Relaxed structures: Pnma SrNbO3(010) on P4/nmm ThOS(001)

1 cell of SrNbO3(010) on 2 of ThOS(001), with [001] along [110]; the film is strained by −1.2% and −1.3% in the plane and +1.0% along its normal. The learned potential PET-MAD placed the film on the substrate, for up to three pairs of terminations. DFT then relaxed up to 6 Å on each side of the interface, with the rest of the substrate held and the rest of the film rigid, and the same atoms of each slab alone.

The interface (6 Nb, 34 O, 16 S, 6 Sr and 16 Th atoms), relaxed in r2SCAN+rVV10:
78
Lattice="3.9669 3.9669 0 -3.9669 3.9669 0 0 0 51.2" pbc="T T F"
S -1.99 3.97 6.675
S 1.977 3.97 6.675
Th -0.001 1.981 7.804
Th -0.001 5.948 7.804
O -1.981 1.984 9.135
O -3.965 3.967 9.134
O 0.002 3.967 9.134
O -1.981 5.951 9.135
Th -1.983 3.969 10.475
Th 1.984 3.969 10.475
S 0 1.983 11.562
S 0 5.95 11.562
S -1.983 3.967 13.438
S 1.983 3.967 13.438
Th 0 1.983 14.526
Th 0 5.95 14.526
O 0 0 15.877
O -1.983 1.983 15.877
O 1.983 1.983 15.877
O 0 3.967 15.877
Th -1.983 3.967 17.228
Th 1.983 3.967 17.228
S 0 1.983 18.315
S 0 5.95 18.315
S -1.983 3.967 20.191
S 1.983 3.967 20.191
Th 0 1.983 21.279
Th 0 5.95 21.279
O 0 0 22.63
O -1.983 1.983 22.63
O 1.983 1.983 22.63
O 0 3.967 22.63
Th -1.983 3.967 23.981
Th 1.983 3.967 23.981
S 0 1.983 25.068
S 0 5.95 25.068
S -1.983 3.967 26.944
S 1.983 3.967 26.944
Th 0.001 1.984 27.93
Th 0 5.95 27.93
O -1.982 1.983 29.385
O -3.966 3.967 29.385
O 0.001 3.967 29.381
O -1.982 5.95 29.381
Th -1.982 3.967 30.638
Th 1.984 3.966 30.638
S 0.013 1.992 31.875
S -0.008 5.94 31.875
O 0.001 0.002 34.494
O -1.976 1.992 34.49
Nb 0 1.981 34.466
Nb 0.013 5.959 34.466
O 0.012 3.969 34.578
O -1.976 5.949 34.582
Sr -1.983 3.972 36.309
Sr 1.986 3.977 36.309
O -0.053 1.916 36.473
O 0.083 6.006 36.473
O 1.995 2.273 38.395
O -0.278 3.965 38.405
Nb 0.02 1.985 38.472
Nb 0.007 5.941 38.472
O -3.677 3.965 38.581
O 1.995 5.672 38.59
O 0.114 2.114 40.521
Sr -1.922 3.9 40.471
Sr 2.051 3.913 40.471
O -0.133 5.861 40.52
O -3.644 3.974 42.408
O 1.987 5.644 42.396
Nb 0.006 1.997 42.56
Nb -0.003 5.957 42.559
O 1.988 2.31 42.68
O -0.313 3.974 42.67
Sr -2.102 3.999 44.468
Sr 1.957 4.103 44.469
O -0.113 1.791 44.571
O 0.208 6.057 44.572

The strained slab of Pnma SrNbO3(010) alone (6 Nb, 18 O and 6 Sr atoms), relaxed in r2SCAN+rVV10:
30
Lattice="3.9669 3.9669 0 -3.9669 3.9669 0 0 0 24" pbc="T T F"
O 0.004 0.009 6.915
O -1.976 1.996 6.909
Nb -0.004 1.986 7.01
O 1.991 1.994 7.027
O 0.006 3.976 7.022
Nb 0.014 5.969 7.01
Sr -1.983 3.986 8.814
Sr 1.98 3.982 8.813
O -0.061 1.905 8.955
O 0.101 6.018 8.955
O 2.001 2.278 10.873
O -0.28 3.964 10.883
Nb 0.024 1.984 10.98
Nb 0.013 5.942 10.98
O -3.665 3.965 11.066
O 2 5.664 11.076
O 0.121 2.111 13.018
Sr -1.915 3.897 12.968
Sr 2.058 3.91 12.968
O -0.126 5.858 13.018
O -3.637 3.971 14.905
O 1.994 5.641 14.894
Nb 0.013 1.994 15.057
Nb 0.004 5.954 15.056
O 1.995 2.307 15.178
O -0.306 3.971 15.168
Sr -2.095 3.996 16.966
Sr 1.964 4.1 16.967
O -0.106 1.788 17.069
O 0.215 6.054 17.069

The interface (6 Nb, 34 O, 16 S, 6 Sr and 16 Th atoms), relaxed in r2SCAN+rVV10:
78
Lattice="3.9669 3.9669 0 -3.9669 3.9669 0 0 0 51.2" pbc="T T F"
S -1.99 3.97 6.542
S 1.977 3.97 6.542
Th -0.001 1.981 7.672
Th -0.001 5.948 7.672
O -1.981 1.984 9.003
O -3.965 3.967 9.002
O 0.002 3.967 9.002
O -1.981 5.951 9.003
Th -1.983 3.969 10.343
Th 1.984 3.969 10.343
S 0 1.983 11.43
S 0 5.95 11.43
S -1.983 3.967 13.306
S 1.983 3.967 13.306
Th 0 1.983 14.393
Th 0 5.95 14.393
O 0 0 15.744
O -1.983 1.983 15.744
O 1.983 1.983 15.744
O 0 3.967 15.744
Th -1.983 3.967 17.095
Th 1.983 3.967 17.095
S 0 1.983 18.183
S 0 5.95 18.183
S -1.983 3.967 20.059
S 1.983 3.967 20.059
Th 0 1.983 21.146
Th 0 5.95 21.146
O 0 0 22.497
O -1.983 1.983 22.497
O 1.983 1.983 22.497
O 0 3.967 22.497
Th -1.983 3.967 23.848
Th 1.983 3.967 23.848
S 0 1.983 24.936
S 0 5.95 24.936
S -1.983 3.967 26.812
S 1.983 3.967 26.812
Th -0.001 1.986 27.798
Th -0.001 5.953 27.798
O -0.001 0.004 29.24
O -1.985 1.986 29.24
O 1.982 1.986 29.243
O -0.001 3.971 29.243
Th -1.985 3.97 30.498
Th 1.982 3.971 30.498
S -0.008 1.98 31.751
S 0.007 5.962 31.75
Sr -0.085 2.183 34.624
O 1.827 3.93 34.648
O -1.902 4.15 34.648
Sr -0.155 6.073 34.625
O -0.072 0.415 36.535
O 1.608 6.061 36.545
Nb -2.059 4.078 36.59
Nb 1.911 4.081 36.59
O -1.763 6.061 36.748
O -0.072 3.787 36.758
Sr -0.024 2.047 38.673
O -2.166 3.999 38.654
O 2.003 4.178 38.654
Sr -0.028 6.009 38.673
O -0.069 3.767 40.594
O -1.742 6.059 40.609
Nb -2.056 4.07 40.692
Nb 1.921 4.078 40.692
O -0.068 0.43 40.785
O 1.596 6.058 40.773
O 1.847 4.015 42.716
O -1.987 4.131 42.716
Sr -0.101 2.116 42.83
Sr -0.093 6.088 42.828
O -0.085 0.118 44.65
O -2.062 2.108 44.656
O 1.887 2.109 44.737
Nb -2.062 4.104 44.671
O -0.085 4.103 44.745
Nb 1.888 4.09 44.671

The strained slab of Pnma SrNbO3(010) alone (6 Nb, 18 O and 6 Sr atoms), relaxed in r2SCAN+rVV10:
30
Lattice="3.9669 3.9669 0 -3.9669 3.9669 0 0 0 24" pbc="T T F"
O 1.81 3.906 6.936
O -1.875 4.18 6.936
Sr -0.1 2.23 6.974
Sr -0.201 6.096 6.975
O -0.081 0.467 8.829
O 1.56 6.075 8.836
Nb -2.069 4.093 8.921
Nb 1.902 4.096 8.922
O -0.081 3.759 9.064
O -1.731 6.075 9.058
Sr -0.028 2.055 11.012
O -2.175 4.008 10.979
O 1.997 4.194 10.979
Sr -0.03 6.018 11.013
O -0.075 3.779 12.921
O -1.748 6.071 12.935
Nb -2.063 4.082 13.018
Nb 1.914 4.089 13.019
O -0.075 0.441 13.112
O 1.589 6.07 13.1
O 1.841 4.026 15.043
O -1.993 4.142 15.043
Sr -0.108 2.127 15.157
Sr -0.1 6.1 15.155
O -0.091 0.129 16.976
O -2.069 2.12 16.982
Nb -2.069 4.115 16.998
Nb 1.882 4.101 16.998
O 1.88 2.12 17.064
O -0.091 4.114 17.072
